Relaxed structures: amorphous Sb48Ge10Te27Se15

A learned potential made each cell by melting and quenching, and DFT then relaxed it at 0 K.

A cell of the glass, with its volume free (10 Ge, 48 Sb, 15 Se and 27 Te atoms), relaxed in r2SCAN+rVV10:
100
Lattice="14.7749 0 0 0 14.7749 0 0 0 14.7749" pbc="T T T"
Sb 10.086 7.446 0.171
Sb 6.271 8.89 0.329
Sb 8.501 0.653 0.378
Sb 0.479 13.001 0.375
Sb 5.536 3.62 0.744
Sb 4.752 14.113 0.821
Sb 11.804 1.967 1.024
Ge 13.566 5.587 1.033
Sb 1.134 6.799 1.161
Sb 1.501 2.192 1.267
Te 10.123 10.974 1.361
Sb 8.31 3.424 1.639
Sb 7.844 7.018 1.93
Te 13.895 10.776 2.116
Te 12.761 14.352 2.13
Sb 4.195 1.666 2.394
Sb 7.429 10.763 2.421
Te 11.692 6.844 2.492
Te 3.496 10.643 2.646
Te 6.974 13.733 2.725
Te 13.401 3.594 2.793
Ge 4.886 5.151 2.931
Ge 10.195 13.559 2.971
Se 4.857 7.518 3.137
Sb 2.243 13.172 3.148
Sb 11.257 9.668 3.614
Te 2.367 4.559 3.711
Sb 0.899 8.575 3.946
Te 8.596 8.538 4.274
Te 9.939 1.531 4.448
Sb 14.482 12.403 4.368
Se 6.441 4.389 4.619
Sb 5.194 10.886 4.918
Sb 12.81 1.274 4.961
Sb 5.496 1.853 4.984
Te 1.205 0.912 5.077
Se 10.861 12.283 5.052
Sb 13.838 6.746 5.381
Sb 3.062 7.234 5.37
Sb 4.167 13.579 5.365
Te 9.825 5.63 5.936
Sb 3.03 3.046 6.119
Te 0.893 10.492 6.158
Ge 8.914 13.364 6.223
Sb 13.578 3.629 6.551
Ge 9.763 1.834 7.036
Se 1.034 6.416 7.132
Sb 12.927 9.107 7.095
Sb 3.918 9.463 7.059
Sb 5.028 5.201 7.224
Sb 1.942 13.941 7.242
Ge 12.861 14.295 7.211
Ge 11.11 3.881 7.378
Sb 6.323 7.845 7.506
Se 7.421 1.916 7.559
Se 7.985 11.539 7.704
Se 10.361 8.833 8.017
Sb 6.131 13.318 8.107
Se 10.439 14.519 8.064
Ge 7.286 4.213 8.44
Sb 9.039 6.442 8.546
Te 3.605 1.043 8.594
Te 13.74 1.737 8.66
Sb 14.091 7.373 9.2
Te 12.591 11.512 9.397
Te 3.167 5.327 9.466
Se 4.524 11.812 9.6
Te 10.993 4.684 9.827
Te 1.315 9.118 10.087
Sb 5.366 8.013 10.22
Ge 10.464 10.047 10.221
Sb 1.655 2.229 10.337
Sb 6.845 0.124 10.492
Se 6.842 3.853 10.824
Sb 6.729 10.486 10.945
Te 0.843 14.368 11.035
Ge 4.602 4.43 11.425
Te 11.943 7.93 11.365
Sb 14.502 11.234 11.523
Sb 9.086 13.417 11.495
Sb 4.502 13.691 11.593
Sb 12.9 0.347 11.675
Sb 7.503 6.663 11.674
Te 0.605 5.364 12.152
Se 3.536 2.488 12.293
Te 9.79 1.236 12.577
Se 8.086 8.964 13.123
Sb 1.296 8.092 13.208
Sb 12.77 4.84 13.258
Te 5.107 6.246 13.315
Sb 5.606 11.67 13.35
Sb 13.42 9.271 13.361
Te 12.7 12.902 13.405
Se 8.091 12.507 13.732
Sb 13.822 2.205 13.776
Se 6.182 0.896 13.936
Te 2.123 11.057 13.882
Te 9.533 4.746 14.113
Se 2.257 0.281 14.324
Sb 2.334 4.606 14.448

A cell of the glass, with its volume free (10 Ge, 48 Sb, 15 Se and 27 Te atoms), relaxed in r2SCAN+rVV10:
100
Lattice="14.8344 0 0 0 14.8344 0 0 0 14.8344" pbc="T T T"
Sb 7.762 8.586 0.594
Sb 11.719 10.48 0.618
Se 1.756 10.336 0.701
Sb 3.92 3.219 0.845
Ge 9.786 3.9 0.883
Sb 3.599 7.106 0.975
Sb 8.154 13.377 1.05
Ge 13.23 5.042 1.341
Sb 2.767 14.061 1.517
Sb 5.779 5.222 1.599
Se 10.892 5.925 1.854
Sb 13.397 12.579 1.917
Sb 4.971 0.987 2.308
Sb 12.846 1.42 2.333
Sb 8.134 2.641 2.549
Te 13.589 8.413 2.486
Sb 3.928 11.578 2.533
Ge 0.237 10.568 2.627
Te 9.177 10.103 2.683
Ge 1.844 3.167 2.76
Te 1.702 5.827 2.847
Se 9.976 13.591 2.894
Ge 10.29 1.091 3.111
Se 5.151 8.095 3.587
Te 13.199 3.786 3.918
Te 0.621 14.518 4.11
Se 3.875 2.455 4.244
Te 6.044 12.861 4.209
Sb 4.811 5.465 4.28
Se 9.141 4.603 4.488
Sb 11.349 8.25 4.647
Sb 1.987 11.244 4.627
Sb 7.513 10.244 5.049
Sb 3.228 8.667 5.26
Se 10.375 0.986 5.476
Ge 1.017 2.09 5.52
Sb 0.381 7.251 5.903
Te 12.548 10.458 5.978
Sb 13.345 14.211 6.041
Sb 10.989 3.452 6.063
Sb 7.107 5.122 6.073
Se 8.883 8.013 6.071
Sb 6.395 2.362 6.332
Sb 9.137 12.366 6.266
Te 12.547 6.477 6.727
Sb 5.571 13.718 6.931
Se 13.75 1.786 7.021
Te 1.786 5.017 6.958
Te 2.76 0.693 7.253
Sb 4.995 9.474 7.423
Ge 10.617 10.77 7.786
Sb 3.492 11.882 7.787
Se 14.535 12.821 7.879
Te 8.767 2.249 7.973
Se 7.481 12.505 8.249
Ge 9.489 8.638 8.314
Sb 0.755 8.972 8.299
Sb 4.433 2.928 8.446
Sb 14.514 4.507 8.737
Sb 0.671 0.057 9.178
Sb 3.28 7.904 9.217
Sb 10.376 6.385 9.414
Te 6.256 5.24 9.702
Se 7.575 9.102 9.742
Sb 11.484 14.48 9.667
Te 11.696 2.827 9.988
Te 11.359 11.519 10.146
Te 5.825 1.124 10.159
Ge 7.645 3.071 10.238
Sb 14.739 7.069 10.25
Te 4.539 12.451 10.349
Te 1.383 3.076 10.555
Se 0.883 10.901 10.783
Sb 12.114 7.884 11.116
Te 9.171 14.775 11.248
Sb 1.958 13.232 11.259
Sb 8.227 7.142 11.379
Sb 3.084 9.489 11.709
Sb 3.919 5.374 11.839
Te 13.411 14.416 11.795
Sb 9.685 2.599 12.067
Sb 13.91 2.37 12.189
Sb 8.135 11.472 12.303
Sb 3.181 1.057 12.544
Te 12.453 5.696 12.932
Sb 0.89 7.948 12.905
Te 5.309 7.556 13.002
Sb 5.179 3.077 13.14
Te 13.378 10.651 13.142
Sb 9.657 9.118 13.258
Se 2.054 5.752 13.897
Se 8.584 5.079 13.992
Te 10.194 12.701 14.033
Te 4.509 13.855 14.101
Te 0.986 1.463 14.323
Te 6.28 10.79 14.33
Ge 10.437 6.699 14.36
Sb 0.392 12.41 14.485
Te 7.948 1.191 14.798
Sb 12.033 2.8 14.786

A cell of the glass, with its volume free (10 Ge, 48 Sb, 15 Se and 27 Te atoms), relaxed in r2SCAN+rVV10:
100
Lattice="14.8623 0 0 0 14.8623 0 0 0 14.8623" pbc="T T T"
Te 6.29 7.16 0.042
Te 0.316 0.664 0.071
Te 4.162 1.424 0.238
Sb 8.73 5.782 0.31
Sb 7.241 3.245 0.433
Sb 11.503 2.933 0.59
Se 3.01 9.485 0.665
Sb 12.747 6.127 1.177
Se 3.067 12.948 1.344
Sb 2.091 7.198 1.527
Sb 6.198 13.752 1.655
Sb 9.235 14.32 1.657
Te 0.159 4.524 1.805
Te 8.633 10.11 1.832
Sb 11.468 9.939 1.969
Ge 0.892 13.775 2.128
Sb 13.68 1.861 2.157
Sb 12.19 13.835 2.243
Sb 9.297 2.253 2.274
Sb 14.315 8.274 2.309
Ge 3.935 2.052 2.787
Se 8.938 5.842 2.919
Sb 3.232 10.827 2.858
Se 3.506 4.349 3.116
Sb 6.162 5.292 3.054
Se 6.143 12.43 3.793
Te 1.951 0.796 3.991
Te 0.591 11.113 3.99
Sb 5.506 7.961 4.085
Te 6.035 1.355 4.216
Sb 11.905 11.798 4.177
Sb 8.921 12.275 4.227
Sb 2.728 7.617 4.54
Ge 8.579 8.139 4.525
Sb 11.872 6.011 4.638
Se 14.275 7.064 4.659
Se 10.963 8.489 4.783
Sb 11.16 1.74 5.496
Te 13.544 3.294 5.464
Sb 6.991 3.856 5.472
Ge 4.064 14.6 5.599
Sb 2.357 5.016 5.853
Se 8.707 14.464 5.899
Sb 1.388 9.645 6.277
Te 8.241 10.44 6.329
Se 8.209 6.555 6.534
Ge 5.795 7.036 6.571
Se 2.644 11.925 6.771
Se 12.27 14.642 6.883
Sb 1.01 1.505 7.29
Sb 4.847 4.636 7.269
Se 3.605 1.372 7.452
Sb 12.332 5.461 7.485
Te 12.4 9.911 7.581
Ge 10.707 3.325 7.705
Ge 10.157 13.784 7.689
Se 5.216 8.889 8.001
Ge 10.139 11.295 8.016
Te 6.093 12.932 8.319
Te 1.631 6.222 8.39
Sb 14.193 12.299 8.543
Ge 8.335 8.086 8.791
Sb 7.029 1.392 8.991
Te 8.457 3.87 8.997
Sb 0.355 3.817 9.094
Sb 3.639 11.64 9.179
Te 12.085 2.017 9.541
Te 10.625 6.765 9.638
Te 0.506 14.836 9.772
Sb 9.311 14.807 10.049
Sb 12.788 8.603 10.077
Sb 3.294 14.364 10.193
Sb 4.464 7.732 10.269
Sb 9.013 10.432 10.29
Te 12.182 13.011 10.347
Te 0.709 10.621 10.436
Sb 7.117 6.689 10.846
Sb 7.346 12.788 10.808
Te 2.134 2.759 11.113
Sb 4.596 4.054 11.582
Sb 5.966 1.506 11.74
Sb 10.929 3.416 11.698
Te 13.403 4.839 11.857
Sb 11.398 10.409 11.891
Te 4.85 9.957 11.974
Sb 0.24 12.679 12.443
Se 7.88 3.038 12.765
Sb 7.356 8.798 12.811
Te 2.935 13.369 12.841
Sb 11.736 1.015 13.328
Te 1.612 6.757 13.352
Sb 13.334 7.217 13.409
Te 10.44 8.007 13.403
Te 9.298 14.486 13.698
Sb 1.155 3.982 13.855
Ge 8.482 11.225 14.215
Sb 4.018 4.197 14.48
Se 6.213 12.064 14.48
Te 14.687 10.982 14.709
Sb 12.074 12.043 14.838

A cell of the glass, with its volume free (10 Ge, 48 Sb, 15 Se and 27 Te atoms), relaxed in r2SCAN+rVV10:
100
Lattice="14.868 0 0 0 14.868 0 0 0 14.868" pbc="T T T"
Te 5.014 1.599 0.056
Te 11.486 2.888 0.088
Sb 0.547 5.464 0.084
Sb 7.362 8.323 0.479
Se 2.704 9.205 0.749
Sb 9.236 6.121 1.053
Sb 11.145 13.827 1.162
Sb 8.393 14.85 1.201
Sb 12.769 5.112 1.269
Sb 1.819 3.256 1.453
Te 8.4 10.698 1.594
Ge 11.586 9.529 1.83
Te 7.359 4.205 1.869
Te 14.305 8.83 2.256
Se 5.723 7.659 2.386
Sb 12.776 0.867 2.635
Ge 5.212 1.548 2.846
Sb 3.726 11.5 2.984
Sb 6.409 13.943 3.111
Se 2.951 0.534 3.201
Sb 12.094 11.968 3.165
Sb 14.62 13.488 3.31
Se 0.143 3.115 3.497
Sb 2.271 7.69 3.921
Sb 5.888 9.745 3.913
Sb 1.289 10.374 4.15
Se 9.285 2.039 4.162
Sb 12.126 6.471 4.298
Te 9.24 6.621 4.292
Te 3.38 4.44 4.613
Sb 10.04 13.071 4.887
Sb 1.922 1.982 5.133
Sb 11.355 0.756 5.169
Sb 9.413 9.254 5.292
Sb 5.941 3.645 5.58
Te 12.213 4.052 5.719
Te 4.489 8.04 5.727
Sb 3.85 12.728 5.658
Sb 7.397 14.591 5.749
Te 0.394 7.022 5.914
Sb 9.299 3.808 6.138
Te 14.73 14.346 6.068
Te 13.216 10.745 6.226
Sb 5.015 1.145 6.698
Sb 11.784 8.37 6.682
Te 6.395 12.088 6.729
Sb 2.372 10.626 6.992
Ge 2.364 5.52 7.1
Ge 11.075 12.083 7.163
Sb 7.787 8.752 7.601
Se 0.809 3.69 7.792
Se 9.034 1.964 8.024
Se 5.71 4.707 7.968
Sb 13.659 5.184 8.448
Sb 0.8 12.679 8.356
Te 8.975 6.288 8.651
Te 11.928 14.004 8.764
Sb 9.303 10.848 8.863
Sb 4.229 9.576 9.005
Se 3.132 13.636 9.02
Sb 6.012 2.374 9.158
Ge 11.385 9.277 9.274
Te 12.604 2.785 9.425
Se 3.328 2.431 9.848
Ge 10.019 3.373 9.86
Sb 8.866 14.174 10.323
Te 1.823 9.62 10.436
Se 13.176 10.321 10.398
Sb 10.856 7.065 10.56
Se 3.771 6.028 10.712
Sb 5.991 11.259 10.684
Se 0.226 0.266 10.768
Te 14.667 6.35 10.89
Te 6.694 8.485 11.047
Ge 12.363 12.523 10.994
Sb 2.749 0.198 11.179
Te 10.219 1.33 11.74
Te 6.503 14.777 11.841
Te 9.967 12.273 12.156
Sb 3.383 4.016 12.272
Sb 2.474 7.574 12.341
Sb 0.379 4.09 12.422
Te 6.973 4.234 12.396
Sb 9.148 8.338 12.529
Sb 3.726 11.597 12.465
Sb 11.405 4.633 12.604
Sb 13.82 1.128 12.98
Ge 9.02 5.701 13.275
Ge 7.761 1.637 13.53
Sb 13.056 13.17 13.647
Sb 4.482 9.145 13.681
Te 12.057 7.059 14.091
Sb 7.519 12.611 14.361
Sb 0.253 9.588 14.515
Se 12.097 10.253 14.466
Se 3.878 5.617 14.694
Te 1.074 0.948 14.828
Ge 5.698 4.126 14.767
Te 0.673 12.384 14.799
Te 4.766 12.858 14.847

A cell of the glass, with its volume free (10 Ge, 48 Sb, 15 Se and 27 Te atoms), relaxed in r2SCAN+rVV10:
100
Lattice="14.8091 0 0 0 14.8091 0 0 0 14.8091" pbc="T T T"
Ge 13.005 10.008 0.196
Sb 12.75 5.081 0.271
Te 7.568 1.315 0.402
Te 0.672 4.285 0.639
Te 14.503 0.836 0.922
Se 0.398 10.288 1.135
Sb 8.97 10.592 1.095
Sb 11.728 2.51 1.338
Ge 1.445 6.705 1.325
Sb 6.468 9.172 1.272
Se 3.367 0.908 1.509
Sb 7.403 6.473 1.587
Sb 4.027 4.163 1.908
Sb 11.239 8.976 1.995
Se 5.462 12.758 2.067
Se 3.712 6.717 2.225
Sb 9.058 3.271 2.375
Sb 13.408 13.357 2.363
Sb 2.865 12.99 2.457
Sb 5.832 0.486 2.581
Sb 10.696 14.399 2.642
Sb 12.43 6.177 3.055
Se 0.031 7.457 3.142
Sb 0.546 1.953 3.471
Se 6.034 3.927 3.563
Te 3.266 10.222 3.602
Te 12.835 3.299 3.981
Te 12.375 10.652 4.014
Te 9.449 5.743 4.223
Sb 10.034 12.287 4.514
Sb 9.823 1.564 4.632
Te 7.386 9.715 4.588
Se 7.888 14.489 4.717
Te 14.595 14.41 4.832
Sb 2.078 6.217 5.112
Ge 5.221 11.286 5.314
Sb 1.181 10.661 5.471
Te 4.139 0.788 5.65
Sb 6.256 7.252 5.647
Ge 5.224 3.173 5.682
Se 1.185 2.827 6.408
Sb 14.583 5.029 6.43
Sb 12.102 7.479 6.649
Ge 6.229 14.077 6.58
Sb 11.403 13.668 6.701
Se 7.377 3.153 6.752
Te 3.997 5.084 7.019
Sb 10.105 5.452 7.002
Sb 1.858 8.333 7.064
Sb 4.601 9.155 7.053
Te 2.468 12.627 7.104
Sb 10.302 9.713 7.175
Te 12.757 11.338 7.598
Te 12.102 2.946 7.782
Sb 14.399 1.342 7.914
Te 7.983 7.187 7.905
Ge 6.844 1.229 8.161
Se 9.31 13.128 8.204
Te 0.332 5.649 9.146
Se 6.326 11.699 9.062
Te 4.654 2.138 9.402
Sb 12.876 7.377 9.436
Sb 14.55 13.275 9.499
Sb 6.111 4.7 9.605
Sb 4.08 12.891 9.551
Se 9.908 9.559 9.74
Sb 5.491 9.283 9.888
Te 8.598 1.325 10.109
Sb 1.083 2.529 10.12
Sb 0.995 9.648 10.137
Se 12.439 14.715 10.181
Sb 10.582 12.076 10.255
Ge 11.412 3.008 10.39
Te 10.906 5.665 10.513
Te 3.998 6.204 10.847
Ge 3.344 10.656 10.897
Se 1.455 0.014 10.963
Te 14.263 11.441 11.66
Sb 7.683 3.506 11.799
Ge 5.604 1.76 11.942
Te 13.803 3.183 11.941
Sb 0.754 7.531 12.108
Sb 8.311 12.21 12.097
Sb 8.545 7.648 12.323
Sb 13.329 0.388 12.626
Te 5.15 13.875 12.76
Se 3.634 2.834 12.961
Te 12.999 8.218 13.072
Sb 6.17 8.89 13.199
Sb 9.89 10.065 13.216
Te 10.678 1.278 13.35
Ge 4.489 6.824 13.395
Sb 3.791 11.254 13.501
Sb 2.841 0.47 13.728
Sb 2.405 8.412 14.291
Te 12.147 12.426 14.333
Sb 5.86 4.816 14.545
Sb 9.358 13.737 14.475
Te 9.587 6.415 14.659
Sb 1.422 12.422 14.667

A cell of the glass, with its volume free (10 Ge, 48 Sb, 15 Se and 27 Te atoms), relaxed in r2SCAN+rVV10:
100
Lattice="14.7521 0 0 0 14.7521 0 0 0 14.7521" pbc="T T T"
Te 14.632 9.101 0.045
Se 9.899 8.809 0.109
Te 6.313 9.628 0.208
Sb 10.157 13.84 0.769
Sb 12.354 11.921 0.938
Sb 3.811 0.154 1.029
Se 7.851 2.094 1.219
Sb 4.33 4.749 1.23
Te 6.408 13.686 1.345
Se 9.851 5.718 1.605
Te 1.442 2.611 1.905
Ge 11.301 9.567 1.949
Se 3.079 11.685 2.058
Ge 14.523 0.562 2.236
Sb 10.843 3.342 2.197
Sb 14.673 5.498 2.27
Ge 13.497 8.214 2.295
Te 2.966 7.705 2.414
Sb 5.585 11.228 2.521
Te 12.178 0.67 3.409
Ge 7.961 1.379 3.504
Te 6.614 5.505 3.527
Se 0.628 13.514 3.539
Sb 9.168 9.624 3.563
Sb 12.946 12.582 3.733
Sb 5.443 8.006 3.832
Ge 12.8 4.324 3.885
Te 8.981 13.77 4.072
Te 14.472 9.832 4.222
Sb 2.592 10.275 4.211
Sb 3.105 4.095 4.327
Te 5.455 1.375 4.357
Sb 9.179 6.717 4.429
Sb 1.407 6.438 4.549
Te 9.324 3.25 4.766
Se 12.082 6.405 4.95
Sb 6.028 13.215 5.281
Te 1.567 2.042 5.567
Ge 13.933 3.077 5.846
Te 10.584 10.657 5.752
Se 6.489 10.458 6.042
Te 3.154 12.73 6.046
Ge 6.06 2.924 6.608
Sb 5.25 7.546 6.683
Te 13.82 13.393 6.905
Te 4.127 4.875 6.998
Ge 8.508 9.971 7.169
Te 14.685 5.126 7.338
Te 8.756 7.236 7.295
Sb 2.75 8.862 7.326
Te 8.852 0.928 7.597
Sb 12.024 6.313 7.67
Sb 13.059 1.291 7.75
Sb 8.519 3.79 8.007
Te 14.058 9.475 7.993
Se 4.759 1.414 8.087
Sb 6.455 14.228 8.08
Sb 4.084 11.237 8.42
Se 11.143 4.034 8.596
Sb 1.116 1.001 8.682
Sb 12.507 11.773 8.859
Te 8.427 11.342 9.372
Sb 2.026 3.641 9.566
Te 2.311 7.252 9.614
Se 1.935 12.188 9.587
Se 11.381 14.204 10.079
Sb 6.263 6.749 10.226
Sb 10.047 9.172 10.218
Ge 0.239 8.782 10.312
Sb 6.602 3.869 10.441
Sb 12.806 1.498 10.986
Se 0.325 0.256 11.098
Sb 8.86 14.485 11.119
Sb 4.228 0.152 11.224
Te 14.638 4.372 11.212
Sb 12.825 7.504 11.212
Te 5.44 10.306 11.209
Sb 13.493 12.209 11.543
Sb 1.281 10.814 11.694
Sb 3.788 3.005 11.951
Sb 9.936 5.709 12.074
Sb 8.118 7.949 12.071
Se 9.76 1.933 12.221
Sb 11.755 10.012 12.375
Se 6.473 0.279 12.537
Sb 4.293 6.552 12.456
Sb 7.962 3.814 13.009
Sb 9.322 12.379 13.121
Sb 3.892 9.379 13.359
Te 3.125 13.495 13.39
Sb 1.139 3.018 13.459
Sb 6.411 12.296 13.453
Sb 12.062 0.778 13.768
Sb 13.583 6.644 13.831
Sb 1.989 5.596 14.354
Se 6.038 6.039 14.375
Ge 10.896 6.668 14.41
Sb 5.385 2.356 14.646
Te 12.771 3.375 14.553
Te 14.483 14.232 14.629
